Relaxed structures from a DFT study of the Σ25 (534)[11-2] symmetric tilt grain boundary in fcc Al

They can include metastable forms and reference structures, such as a clean host or a free molecule. Learned potentials proposed many of the starting structures, and made any amorphous part.

One form of the boundary (Al96), relaxed in r2SCAN:
96
Lattice="4.8924 0 0 1.6308 11.5316 0 0 0 27.9131" pbc="T T T"
Al 2.039 6.128 0.183
Al 4.469 4.735 0.477
Al 2.034 3.355 0.749
Al 4.482 1.967 1.024
Al 2.032 0.581 1.301
Al 6.105 10.725 1.586
Al 3.661 9.347 1.88
Al 1.227 7.963 2.161
Al 3.675 6.586 2.453
Al 1.224 5.199 2.737
Al 3.666 3.813 3.012
Al 1.221 2.424 3.286
Al 3.679 1.044 3.559
Al 2.848 11.183 3.855
Al 5.288 9.799 4.139
Al 2.858 8.415 4.453
Al 5.319 7.042 4.733
Al 2.852 5.67 4.992
Al 5.285 4.264 5.267
Al 2.844 2.874 5.538
Al 0.442 1.503 5.859
Al 2.878 0.167 6.07
Al 2.007 10.248 6.389
Al 4.504 8.854 6.739
Al 2.032 7.554 7.144
Al 4.462 6.142 7.249
Al 2.048 4.71 7.461
Al 4.426 3.258 7.789
Al 4.467 0.565 8.397
Al 3.665 10.805 8.428
Al 1.999 2.076 8.463
Al 5.31 5.013 9.566
Al 2.849 6.312 9.6
Al 5.276 7.812 9.562
Al 2.81 9.013 10.191
Al 5.313 10.462 10.521
Al 1.199 0.366 10.753
Al 3.664 1.773 10.865
Al 1.247 3.075 11.268
Al 3.645 4.47 11.608
Al 1.253 5.919 11.924
Al 3.708 7.257 12.135
Al 1.222 8.628 12.449
Al 3.661 10.016 12.723
Al 6.117 11.42 13.002
Al 2.061 1.262 13.267
Al 4.493 2.635 13.547
Al 2.032 4.02 13.86
Al 4.484 5.404 14.14
Al 2.054 6.796 14.434
Al 4.49 8.177 14.705
Al 2.042 9.565 14.98
Al 4.491 10.951 15.257
Al 0.418 0.807 15.543
Al 2.862 2.184 15.837
Al 5.297 3.568 16.118
Al 2.848 4.945 16.41
Al 5.299 6.333 16.693
Al 2.857 7.718 16.968
Al 5.302 9.107 17.243
Al 2.844 10.488 17.515
Al 3.676 0.349 17.811
Al 1.235 1.732 18.095
Al 3.665 3.117 18.41
Al 1.205 4.489 18.69
Al 3.671 5.861 18.949
Al 1.238 7.268 19.223
Al 3.679 8.657 19.494
Al 6.082 10.028 19.815
Al 3.645 11.365 20.027
Al 4.516 1.283 20.345
Al 2.02 2.678 20.695
Al 4.491 3.978 21.101
Al 2.061 5.39 21.205
Al 4.475 6.821 21.418
Al 2.097 8.274 21.745
Al 2.858 0.726 22.384
Al 4.525 9.456 22.42
Al 2.056 10.967 22.354
Al 1.247 3.719 23.519
Al 1.213 6.519 23.523
Al 3.674 5.22 23.556
Al 3.713 2.518 24.147
Al 1.21 1.07 24.477
Al 5.325 11.166 24.71
Al 2.859 9.758 24.822
Al 5.276 8.457 25.224
Al 2.878 7.062 25.565
Al 5.27 5.613 25.88
Al 2.815 4.274 26.092
Al 5.301 2.903 26.406
Al 2.862 1.516 26.679
Al 0.406 0.112 26.958
Al 4.462 10.27 27.223
Al 2.03 8.896 27.503
Al 4.491 7.511 27.816

One form of the boundary (Al96), relaxed in r2SCAN:
96
Lattice="4.8924 0 0 1.6308 11.5316 0 0 0 27.9531" pbc="T T T"
Al 4.073 11.286 0.107
Al 1.629 9.892 0.427
Al 4.075 8.505 0.706
Al 1.637 7.116 0.974
Al 4.068 5.724 1.242
Al 1.615 4.337 1.509
Al 4.063 2.961 1.797
Al 1.631 1.575 2.081
Al 4.079 0.197 2.388
Al 3.266 10.343 2.684
Al 5.704 8.967 2.968
Al 3.277 7.579 3.253
Al 5.719 6.209 3.482
Al 3.241 4.811 3.774
Al 0.794 3.407 4.041
Al 3.263 2.021 4.363
Al 0.828 0.643 4.659
Al 4.882 10.808 4.969
Al 2.426 9.404 5.224
Al 4.923 8.051 5.572
Al 2.467 6.712 5.82
Al 4.914 5.314 5.932
Al 2.396 3.848 6.259
Al 4.911 2.429 6.643
Al 2.45 1.147 7.05
Al 1.636 11.226 7.196
Al 3.995 9.814 7.467
Al 4.062 4.419 8.244
Al 1.601 5.711 8.222
Al 4.034 7.17 8.211
Al 1.569 8.598 8.342
Al 0.854 1.184 9.441
Al 4.964 11.354 9.4
Al 3.263 2.516 9.894
Al 0.85 3.904 10.23
Al 3.208 5.405 10.534
Al 5.654 6.78 10.625
Al 3.236 8.184 10.782
Al 5.726 9.472 11.185
Al 3.247 10.875 11.49
Al 4.112 0.727 11.866
Al 1.639 2.083 12.152
Al 4.073 3.491 12.433
Al 1.616 4.878 12.72
Al 4.091 6.289 12.962
Al 1.652 7.646 13.185
Al 4.085 9.028 13.473
Al 1.636 10.396 13.795
Al 2.45 0.246 14.083
Al 4.895 1.64 14.404
Al 2.448 3.027 14.683
Al 4.887 4.416 14.95
Al 2.455 5.808 15.218
Al 4.908 7.195 15.486
Al 2.46 8.57 15.773
Al 4.892 9.957 16.058
Al 2.444 11.334 16.365
Al 3.257 1.188 16.66
Al 0.819 2.564 16.945
Al 3.246 3.952 17.23
Al 0.804 5.322 17.458
Al 3.282 6.72 17.751
Al 5.729 8.124 18.018
Al 3.26 9.511 18.34
Al 5.695 10.889 18.635
Al 1.642 0.724 18.945
Al 4.098 2.127 19.201
Al 1.6 3.48 19.548
Al 4.057 4.819 19.797
Al 1.609 6.218 19.909
Al 4.127 7.684 20.235
Al 1.612 9.102 20.62
Al 4.074 10.385 21.027
Al 4.887 0.306 21.172
Al 2.528 1.718 21.444
Al 2.489 4.361 22.187
Al 4.922 5.82 22.199
Al 2.461 7.112 22.22
Al 4.955 2.933 22.318
Al 1.559 0.178 23.376
Al 5.669 10.348 23.417
Al 3.261 9.016 23.871
Al 5.673 7.627 24.207
Al 3.316 6.127 24.51
Al 0.869 4.752 24.602
Al 3.287 3.348 24.759
Al 0.797 2.059 25.162
Al 3.277 0.656 25.467
Al 2.412 10.804 25.843
Al 4.884 9.449 26.128
Al 2.451 8.04 26.41
Al 4.907 6.654 26.697
Al 2.432 5.242 26.939
Al 4.871 3.885 27.162
Al 2.439 2.504 27.449
Al 4.888 1.135 27.771

One form of the boundary (Al192), relaxed in r2SCAN:
192
Lattice="9.7849 0 0 -3.2616 11.5316 0 0 0 27.8775" pbc="T T T"
Al 6.12 8.021 -0.002
Al -1.212 6.64 0.295
Al 3.674 6.64 0.288
Al 1.233 5.261 0.608
Al 6.125 5.256 0.577
Al 3.677 3.888 0.877
Al 8.567 3.868 0.874
Al 1.228 2.503 1.144
Al 6.136 2.495 1.164
Al 3.698 1.125 1.413
Al 8.58 1.111 1.413
Al -2.018 11.29 1.631
Al 2.85 11.247 1.699
Al 5.286 9.86 1.939
Al 0.39 9.866 1.97
Al -2.025 8.461 2.248
Al 2.824 8.467 2.242
Al 5.31 7.08 2.543
Al 0.431 7.092 2.59
Al 7.768 5.704 2.83
Al 2.845 5.738 2.897
Al 5.291 4.326 3.119
Al 0.385 4.337 3.159
Al 2.825 2.96 3.392
Al 7.783 2.932 3.452
Al 5.352 1.567 3.712
Al 0.431 1.641 3.752
Al 2.881 0.248 3.914
Al 7.789 0.224 3.915
Al -2.793 10.387 4.019
Al 1.987 10.306 4.217
Al 4.412 8.893 4.414
Al -0.383 8.89 4.544
Al 6.95 7.503 4.827
Al 4.473 6.187 5.135
Al 2.04 7.608 5.067
Al -0.381 6.178 5.184
Al 6.989 4.739 5.299
Al 1.956 4.737 5.417
Al 4.386 3.308 5.602
Al 4.453 0.61 6.245
Al 9.328 0.797 6.241
Al 1.979 2.091 6.26
Al 6.868 2.158 6.331
Al 6.103 9.597 6.288
Al -1.246 10.812 6.263
Al 3.648 10.847 6.268
Al -0.453 3.668 6.593
Al 5.371 4.913 7.41
Al 7.821 6.248 7.439
Al 2.886 6.252 7.469
Al 0.438 7.654 7.516
Al 5.313 7.597 7.792
Al 2.837 8.976 8.021
Al -1.966 8.971 8.163
Al 0.434 10.399 8.329
Al 5.215 10.494 8.528
Al 1.171 0.33 8.609
Al 6.053 0.337 8.602
Al 3.625 1.734 8.716
Al 8.531 1.734 8.754
Al 1.222 3.111 8.931
Al 6.124 3.02 9.146
Al -1.197 4.423 9.334
Al 3.636 4.415 9.439
Al 1.207 5.823 9.63
Al 6.159 5.82 9.797
Al -1.188 7.162 10.023
Al 3.673 7.189 10.035
Al 1.21 8.558 10.276
Al 6.111 8.572 10.344
Al 3.617 9.943 10.616
Al -1.218 9.973 10.598
Al 1.209 11.359 10.842
Al 6.126 11.371 10.898
Al 2.05 1.234 11.076
Al 6.946 1.192 11.116
Al -0.393 2.593 11.338
Al 4.483 2.575 11.383
Al 2.021 3.965 11.664
Al 6.944 3.955 11.68
Al -0.408 5.336 11.957
Al 4.481 5.334 11.98
Al 2.027 6.719 12.243
Al 6.936 6.731 12.286
Al -0.406 8.114 12.552
Al 4.475 8.103 12.562
Al 2.018 9.489 12.836
Al 6.93 9.504 12.831
Al -0.408 10.898 13.101
Al 4.47 10.876 13.095
Al 5.301 0.741 13.375
Al 0.42 0.758 13.366
Al 2.863 2.134 13.649
Al 7.754 2.125 13.645
Al 0.403 3.511 13.937
Al 5.307 3.51 13.936
Al 2.849 4.892 14.227
Al 7.736 4.892 14.234
Al 0.399 6.276 14.516
Al 5.291 6.271 14.547
Al 2.846 7.643 14.816
Al -2.044 7.663 14.812
Al 0.388 9.037 15.103
Al 5.296 9.028 15.083
Al -2.057 10.421 15.352
Al 2.825 10.407 15.352
Al 8.542 0.242 15.57
Al 3.673 0.285 15.638
Al 1.237 1.671 15.878
Al 6.133 1.665 15.909
Al 3.7 3.064 16.181
Al 8.548 3.07 16.186
Al 6.092 4.439 16.529
Al 1.213 4.451 16.482
Al -1.245 5.827 16.769
Al 3.678 5.794 16.836
Al 1.232 7.206 17.058
Al 6.138 7.195 17.097
Al 3.699 8.572 17.331
Al -1.259 8.6 17.391
Al 6.092 9.89 17.691
Al 1.171 9.965 17.651
Al -1.266 11.307 17.854
Al 3.642 11.283 17.852
Al 9.316 1.144 17.958
Al 4.536 1.225 18.156
Al 2.111 2.638 18.353
Al 6.906 2.642 18.483
Al -0.427 4.029 18.766
Al 4.483 3.924 19.006
Al 2.05 5.345 19.074
Al 6.904 5.353 19.123
Al -0.465 6.793 19.238
Al 4.567 6.795 19.356
Al 2.138 8.224 19.541
Al 2.875 0.684 20.207
Al 7.769 0.72 20.202
Al 0.42 1.934 20.227
Al 4.544 9.441 20.198
Al -2.805 10.734 20.18
Al 2.07 10.922 20.184
Al -0.345 9.374 20.27
Al 6.976 7.863 20.532
Al 1.152 6.618 21.349
Al -1.298 5.284 21.378
Al 3.638 5.28 21.408
Al 6.086 3.878 21.455
Al 1.211 3.935 21.73
Al 3.687 2.556 21.96
Al 8.489 2.561 22.102
Al 6.089 1.132 22.268
Al 1.309 1.037 22.466
Al 0.471 11.195 22.54
Al 5.353 11.202 22.548
Al -2.008 9.798 22.693
Al 2.898 9.798 22.654
Al 5.302 8.42 22.87
Al 0.4 8.511 23.085
Al 7.72 7.109 23.272
Al 2.888 7.117 23.377
Al 5.317 5.709 23.569
Al 0.364 5.711 23.736
Al 2.851 4.343 23.973
Al 7.711 4.369 23.962
Al 5.313 2.973 24.214
Al 0.413 2.96 24.283
Al 7.741 1.558 24.537
Al 2.906 1.589 24.555
Al 0.397 0.16 24.837
Al 5.314 0.173 24.781
Al 4.474 10.298 25.014
Al -0.423 10.34 25.055
Al 6.916 8.939 25.276
Al 2.041 8.956 25.321
Al -0.421 7.577 25.619
Al 4.502 7.566 25.603
Al 2.042 6.197 25.918
Al 6.932 6.196 25.895
Al -0.413 4.801 26.225
Al 4.496 4.813 26.182
Al 2.048 3.429 26.501
Al 6.93 3.418 26.491
Al -0.407 2.028 26.77
Al 4.506 2.042 26.774
Al 6.931 0.634 27.04
Al 2.054 0.656 27.034
Al 1.222 10.791 27.314
Al 6.103 10.774 27.305
Al -1.23 9.406 27.584
Al 3.661 9.398 27.588
Al 1.216 8.021 27.875

One form of the boundary (Al96), relaxed in r2SCAN:
96
Lattice="4.8924 0 0 1.6308 11.5316 0 0 0 27.9531" pbc="T T T"
Al 2.448 5.963 0.143
Al 4.897 4.577 0.439
Al 2.443 3.201 0.723
Al 4.908 1.814 1.009
Al 2.457 0.443 1.237
Al 1.61 10.577 1.529
Al 4.056 9.173 1.796
Al 1.633 7.787 2.118
Al 4.09 6.409 2.414
Al 1.62 5.042 2.724
Al 4.057 3.639 2.979
Al 1.662 2.285 3.327
Al 4.098 0.946 3.576
Al 3.283 11.08 3.687
Al 5.658 9.613 4.014
Al 3.281 8.195 4.399
Al 5.711 6.913 4.806
Al 3.267 5.46 4.951
Al 0.734 4.048 5.222
Al 0.772 1.404 5.966
Al 2.431 10.185 5.999
Al 4.863 11.477 5.977
Al 3.2 2.832 6.097
Al 1.702 5.588 7.155
Al 4.116 6.949 7.196
Al 1.632 8.282 7.649
Al 4.112 9.67 7.985
Al 6.469 11.171 8.289
Al 2.393 1.014 8.38
Al 4.867 2.418 8.537
Al 2.464 3.706 8.94
Al 4.877 5.11 9.246
Al 2.481 6.493 9.622
Al 4.901 7.848 9.907
Al 2.442 9.257 10.188
Al 4.878 10.644 10.475
Al 0.829 0.524 10.718
Al 3.283 1.881 10.941
Al 0.823 3.262 11.228
Al 3.266 4.63 11.55
Al 5.712 6.012 11.838
Al 3.264 7.406 12.159
Al 5.71 8.792 12.438
Al 3.256 10.182 12.705
Al 4.086 0.042 12.974
Al 1.647 1.429 13.241
Al 4.091 2.804 13.529
Al 1.631 4.191 13.813
Al 4.075 5.568 14.12
Al 1.626 6.954 14.415
Al 4.081 8.33 14.7
Al 1.615 9.718 14.985
Al 4.066 11.088 15.214
Al 4.913 0.954 15.506
Al 2.467 2.359 15.773
Al 4.89 3.745 16.095
Al 2.433 5.123 16.391
Al 4.903 6.49 16.701
Al 2.467 7.893 16.956
Al 4.862 9.246 17.303
Al 2.426 10.585 17.552
Al 3.24 0.452 17.664
Al 0.865 1.918 17.991
Al 3.243 3.336 18.375
Al 0.812 4.619 18.782
Al 3.256 6.072 18.927
Al 5.789 7.484 19.199
Al 5.751 10.127 19.942
Al 1.66 0.054 19.954
Al 4.092 1.347 19.975
Al 3.324 8.699 20.073
Al 4.821 5.944 21.131
Al 2.408 4.582 21.172
Al 4.891 3.25 21.626
Al 2.412 1.862 21.962
Al 0.054 0.361 22.266
Al 4.131 10.518 22.357
Al 1.656 9.114 22.514
Al 4.059 7.825 22.917
Al 1.646 6.422 23.222
Al 4.042 5.039 23.598
Al 1.622 3.683 23.884
Al 4.081 2.274 24.165
Al 1.646 0.888 24.452
Al 5.694 11.008 24.694
Al 3.24 9.651 24.917
Al 5.7 8.269 25.204
Al 3.257 6.901 25.526
Al 0.812 5.52 25.815
Al 3.259 4.126 26.136
Al 0.813 2.739 26.414
Al 3.267 1.35 26.682
Al 2.438 11.489 26.95
Al 4.877 10.103 27.217
Al 2.432 8.727 27.505
Al 4.893 7.341 27.789

One form of the boundary (Al192), relaxed in r2SCAN:
192
Lattice="9.7849 0 0 1.6308 11.5316 0 0 0 27.9326" pbc="T T T"
Al 2.922 8.953 0.141
Al 7.818 8.955 0.141
Al 5.365 7.565 0.414
Al 10.258 7.567 0.408
Al 2.907 6.174 0.68
Al 7.801 6.179 0.677
Al 5.342 4.788 0.942
Al 10.237 4.79 0.94
Al 2.899 3.41 1.213
Al 7.796 3.412 1.223
Al 0.463 2.029 1.496
Al 5.356 2.027 1.501
Al 2.912 0.649 1.809
Al 7.802 0.645 1.815
Al 2.098 10.792 2.108
Al 6.989 10.795 2.104
Al 4.557 9.411 2.416
Al 9.445 9.412 2.399
Al 2.116 8.03 2.673
Al 7.006 8.029 2.679
Al 4.556 6.652 2.933
Al 9.448 6.661 2.936
Al 2.095 5.245 3.21
Al 6.984 5.25 3.213
Al 4.532 3.869 3.472
Al 9.43 3.864 3.465
Al 2.087 2.474 3.773
Al 6.976 2.475 3.77
Al 4.54 1.1 4.057
Al 9.434 1.095 4.058
Al 8.583 11.246 4.373
Al 3.701 11.253 4.357
Al 6.194 9.88 4.687
Al 11.062 9.87 4.672
Al 3.754 8.505 4.973
Al 8.63 8.533 4.99
Al 1.332 7.089 5.186
Al 6.208 7.126 5.211
Al 8.659 5.741 5.395
Al 3.775 5.766 5.421
Al 1.264 4.31 5.734
Al 6.158 4.308 5.732
Al 3.718 2.948 6.009
Al 8.621 2.914 5.999
Al 1.207 1.603 6.396
Al 6.097 1.585 6.378
Al 3.634 0.25 6.546
Al 8.458 0.205 6.575
Al 2.924 10.336 6.942
Al 10.394 8.813 7.202
Al 5.495 8.96 7.276
Al 7.874 7.445 7.508
Al 5.425 6.147 7.735
Al 10.333 6.107 7.73
Al 3.031 7.621 7.652
Al 2.994 4.829 7.785
Al 7.902 4.755 7.772
Al 8.309 9.859 8.395
Al 4.349 2.309 8.725
Al 9.264 2.249 8.769
Al 10.91 10.924 8.919
Al 6.007 11.053 8.942
Al 1.923 0.724 8.953
Al 6.822 0.89 8.965
Al 1.884 3.382 9.665
Al 6.765 3.456 9.708
Al 9.354 4.844 9.982
Al 4.453 4.866 9.991
Al 2.02 6.258 10.075
Al 6.924 6.281 10.062
Al 4.469 7.695 10.139
Al 9.356 7.701 10.088
Al 2.017 8.982 10.608
Al 6.858 9.02 10.643
Al 4.382 10.4 10.964
Al 9.286 10.421 10.998
Al 0.355 0.316 11.281
Al 5.262 0.335 11.324
Al 2.825 1.644 11.522
Al 7.717 1.66 11.534
Al 5.209 3.029 11.897
Al 10.11 3.013 11.882
Al 2.772 4.418 12.133
Al 7.677 4.431 12.148
Al 5.262 5.846 12.391
Al 10.146 5.838 12.385
Al 2.827 7.196 12.615
Al 7.723 7.21 12.603
Al 5.242 8.575 12.908
Al 10.141 8.57 12.872
Al 2.783 9.953 13.212
Al 7.679 9.954 13.217
Al 5.232 11.333 13.518
Al 10.133 11.34 13.527
Al 1.176 1.19 13.818
Al 6.07 1.2 13.835
Al 3.597 2.576 14.107
Al 8.493 2.579 14.107
Al 1.158 3.965 14.374
Al 6.05 3.967 14.38
Al 3.614 5.353 14.644
Al 8.509 5.357 14.646
Al 1.179 6.741 14.906
Al 6.074 6.744 14.908
Al 3.62 8.119 15.189
Al 8.517 8.122 15.179
Al 6.06 9.505 15.467
Al 10.953 9.503 15.462
Al 3.614 10.887 15.781
Al 8.504 10.882 15.775
Al 4.427 0.737 16.07
Al 9.318 0.74 16.074
Al 1.97 2.12 16.365
Al 6.859 2.12 16.383
Al 4.409 3.503 16.646
Al 9.3 3.501 16.64
Al 1.968 4.871 16.902
Al 6.859 4.88 16.9
Al 4.432 6.282 17.18
Al 9.321 6.286 17.177
Al 1.986 7.668 17.432
Al 6.883 7.662 17.438
Al 4.439 9.056 17.736
Al 9.329 9.058 17.74
Al 1.982 10.437 18.025
Al 6.876 10.431 18.024
Al 2.833 0.286 18.339
Al 7.714 0.278 18.324
Al 0.353 1.662 18.639
Al 5.221 1.652 18.653
Al 7.662 3.026 18.939
Al 2.786 2.998 18.956
Al 5.207 4.405 19.177
Al 10.084 4.442 19.152
Al 2.756 5.791 19.361
Al 7.641 5.765 19.387
Al 5.258 7.223 19.698
Al 10.151 7.222 19.7
Al 2.794 8.617 19.966
Al 7.698 8.584 19.975
Al 5.319 9.947 20.344
Al 10.209 9.928 20.362
Al 2.957 11.327 20.541
Al 7.782 11.282 20.512
Al 8.492 1.196 20.908
Al 5.92 2.572 21.242
Al 1.021 2.718 21.168
Al 3.541 4.086 21.474
Al 8.384 3.91 21.618
Al 1.083 5.425 21.696
Al 5.99 5.385 21.701
Al 3.513 6.777 21.739
Al 8.422 6.703 21.751
Al 3.107 1.672 22.362
Al 7.066 9.223 22.691
Al 2.151 9.283 22.735
Al 5.409 0.478 22.908
Al 0.505 0.608 22.886
Al 4.594 10.641 22.932
Al 9.492 10.808 22.92
Al 9.532 8.149 23.631
Al 4.651 8.075 23.674
Al 2.062 6.687 23.949
Al 4.492 5.25 24.029
Al 9.395 5.273 24.041
Al 6.962 6.665 23.957
Al 2.059 3.83 24.054
Al 6.947 3.836 24.105
Al 4.558 2.511 24.609
Al 9.398 2.55 24.574
Al 7.034 1.132 24.93
Al 2.13 1.111 24.964
Al 11.061 11.216 25.247
Al 6.154 11.196 25.29
Al 3.699 9.872 25.501
Al 8.591 9.887 25.488
Al 1.305 8.519 25.848
Al 6.206 8.503 25.864
Al 3.739 7.1 26.114
Al 8.643 7.114 26.099
Al 1.269 5.694 26.351
Al 6.154 5.685 26.357
Al 3.693 4.321 26.57
Al 8.589 4.335 26.581
Al 1.275 2.961 26.839
Al 6.174 2.956 26.874
Al 3.737 1.577 27.184
Al 8.633 1.578 27.178
Al 1.283 0.192 27.493
Al 6.183 0.199 27.484
Al 5.346 10.332 27.801
Al 10.239 10.341 27.785

The cleaved cell (Al96), relaxed in r2SCAN:
96
Lattice="4.8924 0 0 1.6308 11.5316 0 0 0 40.9131" pbc="T T F"
Al 5.314 5.092 6.884
Al 2.863 6.344 7.119
Al 5.305 7.773 7.412
Al 2.849 9.084 7.661
Al 5.291 10.474 7.917
Al 1.209 0.298 8.182
Al 3.649 1.68 8.449
Al 1.204 3.066 8.605
Al 3.636 4.428 9.017
Al 1.202 5.861 9.392
Al 3.638 7.242 9.674
Al 6.087 8.634 9.954
Al 3.645 10.008 10.208
Al 6.098 11.4 10.479
Al 2.021 1.259 10.743
Al 4.485 2.645 11.012
Al 2.02 4.012 11.304
Al 4.458 5.405 11.604
Al 2.022 6.793 11.922
Al 4.471 8.184 12.202
Al 2.035 9.57 12.47
Al 4.482 10.962 12.734
Al 0.405 0.811 13.026
Al 2.859 2.193 13.306
Al 5.294 3.577 13.59
Al 2.84 4.95 13.883
Al 5.291 6.335 14.181
Al 2.849 7.73 14.467
Al 5.305 9.122 14.75
Al 2.845 10.498 15.012
Al 3.678 0.364 15.3
Al 1.239 1.741 15.576
Al 3.672 3.126 15.894
Al 1.215 4.504 16.176
Al 3.682 5.885 16.443
Al 1.25 7.291 16.722
Al 3.691 8.68 16.999
Al 6.096 10.05 17.316
Al 3.66 11.388 17.523
Al 4.537 1.309 17.838
Al 2.046 2.702 18.185
Al 4.521 4.004 18.583
Al 2.09 5.412 18.699
Al 4.504 6.852 18.913
Al 2.118 8.298 19.238
Al 2.88 0.759 19.887
Al 4.541 9.479 19.914
Al 2.081 10.987 19.861
Al 1.27 3.731 21.018
Al 1.24 6.541 21.025
Al 3.704 5.232 21.053
Al 3.74 2.538 21.666
Al 1.24 1.094 21.992
Al 5.353 11.183 22.218
Al 2.89 9.778 22.337
Al 5.305 8.474 22.737
Al 2.901 7.08 23.077
Al 5.288 5.629 23.389
Al 2.832 4.29 23.597
Al 0.425 2.919 23.91
Al 2.878 1.532 24.188
Al 0.419 0.128 24.469
Al 4.475 10.278 24.74
Al 2.039 8.899 25.022
Al 4.498 7.513 25.339
Al 2.044 6.136 25.613
Al 4.474 4.739 25.901
Al 2.041 3.362 26.162
Al 4.477 1.971 26.445
Al 2.027 0.577 26.731
Al 6.1 10.724 27.03
Al 3.662 9.35 27.325
Al 1.226 7.965 27.608
Al 3.665 6.582 27.888
Al 1.219 5.203 28.179
Al 3.664 3.811 28.443
Al 1.208 2.425 28.711
Al 3.652 1.034 28.991
Al 2.826 11.177 29.309
Al 5.28 9.784 29.61
Al 2.852 8.417 29.902
Al 5.281 7.031 30.171
Al 2.835 5.641 30.435
Al 5.274 4.248 30.705
Al 2.824 2.875 30.959
Al 0.375 1.483 31.239
Al 2.832 0.102 31.521
Al 2.003 10.2 31.896
Al 4.464 8.838 32.308
Al 2.017 7.452 32.465
Al 4.469 6.071 32.732
Al 2.028 4.715 32.996
Al 4.478 3.324 33.252
Al 2.042 2.013 33.501
Al 4.493 0.585 33.795
Al 3.682 10.864 34.029

The cleaved cell (Al96), relaxed in r2SCAN:
96
Lattice="4.8924 0 0 1.6308 11.5316 0 0 0 40.9131" pbc="T T F"
Al 5.319 5.161 6.757
Al 2.879 6.36 6.985
Al 5.301 7.854 7.323
Al 2.827 9.128 7.56
Al 1.166 0.326 8.072
Al 3.63 1.677 8.341
Al 1.205 3.145 8.465
Al 3.633 4.442 8.875
Al 1.185 5.91 9.258
Al 3.624 7.281 9.537
Al 6.073 8.689 9.819
Al 3.645 10.028 10.063
Al 6.073 11.406 10.317
Al 2.005 1.262 10.59
Al 4.462 2.658 10.867
Al 2.006 4.037 11.161
Al 4.439 5.418 11.455
Al 2.003 6.82 11.771
Al 4.454 8.202 12.069
Al 2.028 9.598 12.331
Al 4.463 10.99 12.607
Al 0.383 0.835 12.865
Al 2.843 2.216 13.161
Al 5.281 3.595 13.442
Al 2.829 4.973 13.733
Al 5.285 6.356 14.027
Al 2.837 7.746 14.309
Al 5.294 9.138 14.601
Al 2.83 10.518 14.856
Al 3.668 0.376 15.144
Al 1.226 1.752 15.42
Al 3.665 3.136 15.737
Al 1.211 4.514 16.026
Al 3.677 5.891 16.285
Al 1.24 7.295 16.569
Al 3.678 8.685 16.842
Al 6.083 10.056 17.171
Al 3.651 11.4 17.371
Al 4.53 1.318 17.688
Al 2.035 2.71 18.03
Al 4.508 4.008 18.428
Al 2.082 5.417 18.549
Al 4.496 6.855 18.759
Al 2.117 8.298 19.094
Al 2.881 0.764 19.731
Al 2.08 10.991 19.706
Al 4.543 9.484 19.758
Al 1.267 3.726 20.834
Al 3.692 5.235 20.896
Al 1.233 6.537 20.872
Al 3.737 2.539 21.51
Al 1.237 1.093 21.838
Al 5.35 11.191 22.058
Al 2.882 9.781 22.18
Al 5.3 8.48 22.572
Al 2.899 7.078 22.916
Al 5.288 5.637 23.24
Al 2.831 4.294 23.448
Al 0.423 2.926 23.76
Al 2.873 1.54 24.026
Al 0.414 0.131 24.314
Al 4.467 10.282 24.572
Al 2.032 8.901 24.859
Al 4.495 7.517 25.174
Al 2.044 6.139 25.459
Al 4.473 4.744 25.752
Al 2.037 3.366 26.014
Al 4.48 1.972 26.288
Al 2.023 0.586 26.565
Al 6.091 10.722 26.853
Al 3.652 9.342 27.155
Al 1.211 7.968 27.447
Al 3.663 6.588 27.734
Al 1.214 5.206 28.018
Al 3.658 3.816 28.303
Al 1.209 2.427 28.563
Al 3.645 1.041 28.834
Al 2.826 11.182 29.112
Al 5.263 9.799 29.432
Al 2.825 8.405 29.737
Al 5.289 7.04 30.025
Al 2.826 5.651 30.291
Al 5.275 4.263 30.556
Al 2.813 2.869 30.834
Al 0.369 1.493 31.075
Al 2.812 0.105 31.362
Al 2.008 10.258 31.646
Al 4.442 8.826 32.025
Al 2.009 7.462 32.419
Al 4.457 6.068 32.577
Al 2.011 4.691 32.859
Al 4.459 3.342 33.12
Al 2.023 1.952 33.382
Al 4.481 0.634 33.62
Al 3.676 10.743 33.919
Al 6.132 9.488 34.157

The cleaved cell (Al50), relaxed in r2SCAN with forces of up to 0.11 eV/Å left:
50
Lattice="4.8924 0 0 1.6308 11.5316 0 0 0 27.1232" pbc="T T F"
Al 4.063 10.031 6.696
Al 1.618 8.771 6.94
Al 4.079 7.343 7.252
Al 1.635 6.035 7.487
Al 4.086 4.645 7.741
Al 1.648 3.285 7.992
Al 4.094 1.91 8.263
Al 1.647 0.518 8.433
Al 5.738 10.681 8.838
Al 3.281 9.262 9.214
Al 5.738 7.88 9.504
Al 3.285 6.49 9.785
Al 0.84 5.121 10.029
Al 3.276 3.725 10.285
Al 0.825 2.324 10.547
Al 3.254 0.93 10.818
Al 2.457 11.096 11.118
Al 4.916 9.703 11.425
Al 2.463 8.325 11.747
Al 4.907 6.942 12.027
Al 2.447 5.549 12.293
Al 4.892 4.157 12.544
Al 2.434 2.767 12.819
Al 4.875 1.378 13.105
Al 4.072 11.529 13.406
Al 1.637 10.16 13.717
Al 4.096 8.78 14.018
Al 1.645 7.39 14.304
Al 4.078 6.001 14.579
Al 1.631 4.608 14.83
Al 4.064 3.215 15.097
Al 1.616 1.832 15.376
Al 4.055 0.454 15.698
Al 3.252 10.593 16.005
Al 5.717 9.228 16.305
Al 3.254 7.833 16.577
Al 5.695 6.432 16.839
Al 3.238 5.037 17.094
Al 0.794 3.667 17.338
Al 3.233 2.278 17.619
Al 0.797 0.896 17.909
Al 4.863 11.008 18.285
Al 2.432 9.639 18.691
Al 4.876 8.247 18.86
Al 2.431 6.872 19.132
Al 4.885 5.513 19.382
Al 2.443 4.123 19.636
Al 4.892 2.814 19.871
Al 2.46 1.386 20.183
Al 4.908 0.126 20.427
